Relaxed point defects in Sc5Si4 (P41212)

Each is one defect in a periodic cell, named by the atoms that it adds and removes. Nearby atoms may have rearranged, and its site needn't be the most stable one. Unless it was free, the lattice is the bulk crystal's, which may come from another functional.

One Sc vacancy (Sc39Si32), relaxed in r2SCAN:
71
Lattice="7.2292 7.2292 0 -7.2292 7.2292 0 0 0 13.0432" pbc="T T T"
Sc 1.294 8.523 0
Sc 3.644 6.199 0.503
Sc -3.651 6.256 0.48
Si 1.489 4.115 0.821
Si 1.462 11.252 0.791
Si -1.489 8.322 0.93
Si 5.635 8.273 1.004
Sc 0.03 13.516 1.532
Sc -0.034 6.226 1.6
Sc -3.668 9.802 1.599
Sc 3.61 9.841 1.667
Si -2.147 4.714 2.31
Si -2.11 11.916 2.301
Si -5.08 7.646 2.483
Si 2.125 7.641 2.469
Sc 0.008 2.574 2.688
Sc -0.02 9.818 2.756
Sc -4.906 4.93 3.234
Sc 2.322 4.907 3.27
Sc 4.652 7.25 3.739
Sc -2.592 7.256 3.753
Si -0.404 12.327 4.027
Si -0.402 5.074 4.06
Si -4.696 9.367 4.168
Si 2.525 9.361 4.193
Sc -2.597 3.59 4.847
Sc -2.584 10.828 4.839
Sc 1.014 7.244 4.933
Sc -6.219 7.253 4.918
Si -1.091 1.479 5.601
Si -1.088 8.71 5.584
Si -4.021 5.752 5.717
Si 3.22 5.756 5.724
Sc 1.025 3.593 6.011
Sc 1.027 10.831 6.013
Sc -1.299 5.931 6.522
Sc 5.937 5.937 6.522
Sc -3.636 8.254 7.032
Sc 3.602 8.256 7.03
Si -1.478 3.209 7.326
Si -1.474 10.45 7.319
Si -5.75 6.138 7.443
Si 1.481 6.141 7.459
Sc 0.024 1.01 8.126
Sc 0.014 8.243 8.11
Sc -3.639 4.632 8.196
Sc 3.599 4.646 8.204
Si 2.131 9.754 8.85
Si 2.138 2.533 8.876
Si -2.155 6.827 8.984
Si 5.098 6.825 9.017
Sc 0.026 4.637 9.29
Sc 0.02 11.882 9.304
Sc -2.299 2.323 9.809
Sc -2.322 9.552 9.773
Sc 2.588 7.21 10.287
Sc -4.655 7.237 10.356
Si 0.417 2.149 10.56
Si 0.412 9.354 10.574
Si -2.515 5.082 10.733
Si 4.686 5.119 10.742
Sc 2.573 3.562 11.444
Sc -1.004 7.195 11.443
Sc 2.611 10.839 11.377
Sc 6.287 7.259 11.511
Si 1.044 12.864 12.039
Si 1.093 5.74 12.113
Si -3.115 8.719 12.222
Si 4.023 8.691 12.252
Sc -1.03 10.873 12.54
Sc -0.973 3.578 12.563

One Si vacancy (Sc40Si31), relaxed in r2SCAN:
71
Lattice="7.2292 7.2292 0 -7.2292 7.2292 0 0 0 13.0432" pbc="T T T"
Sc 1.304 8.612 0.027
Sc -3.566 6.197 0.47
Sc 3.645 6.222 0.53
Si 1.479 11.26 0.805
Si 1.434 3.913 0.868
Si -1.424 8.281 0.884
Si 5.731 8.28 0.966
Sc 0.059 6.144 1.511
Sc -0.011 13.424 1.601
Sc -3.576 9.77 1.672
Sc 3.64 9.826 1.676
Si -2.107 4.699 2.303
Si -2.123 11.9 2.309
Si 2.144 7.618 2.439
Si -5.062 7.593 2.458
Sc -0.014 2.531 2.809
Sc -0.015 9.809 2.767
Sc 2.331 4.899 3.247
Sc -4.897 4.904 3.267
Sc -2.552 7.233 3.747
Sc 4.653 7.238 3.743
Si -0.38 5.091 4.034
Si -0.392 12.307 4.072
Si -4.677 9.339 4.218
Si 2.537 9.362 4.203
Sc -2.585 3.602 4.832
Sc -6.203 7.237 4.933
Sc 1.026 7.256 4.914
Sc -2.585 10.824 4.856
Si -1.081 1.483 5.57
Si -1.078 8.717 5.586
Si -4.003 5.763 5.717
Si 3.223 5.759 5.707
Sc 1.035 3.603 6.017
Sc 1.039 10.836 6.036
Sc 5.933 5.945 6.529
Sc -1.297 5.953 6.494
Sc -3.629 8.274 7.021
Sc 3.587 8.27 7.004
Si -1.491 3.216 7.298
Si -1.476 10.47 7.34
Si 1.484 6.161 7.444
Si -5.744 6.16 7.471
Sc 0.015 1.036 8.117
Sc 0.019 8.274 8.116
Sc -3.615 4.668 8.197
Sc 3.575 4.663 8.21
Si 2.134 9.794 8.827
Si 2.124 2.546 8.868
Si -2.134 6.852 8.966
Si 5.063 6.859 8.98
Sc -0.036 4.592 9.162
Sc 0.003 11.901 9.3
Sc -2.346 9.574 9.786
Sc 4.884 9.557 9.776
Sc -4.645 7.221 10.271
Sc 2.58 7.291 10.259
Si 0.377 2.161 10.594
Si 0.409 9.385 10.586
Si -2.482 5.101 10.756
Si 4.624 5.129 10.762
Sc 2.47 3.736 11.426
Sc -0.915 7.191 11.39
Sc 2.611 10.884 11.373
Sc 6.19 7.219 11.461
Si 1.079 12.982 12.096
Si -3.206 8.712 12.219
Si 3.996 8.7 12.24
Sc -1.097 3.524 12.592
Sc -1.044 10.875 12.558
Sc -5.933 8.515 13.039
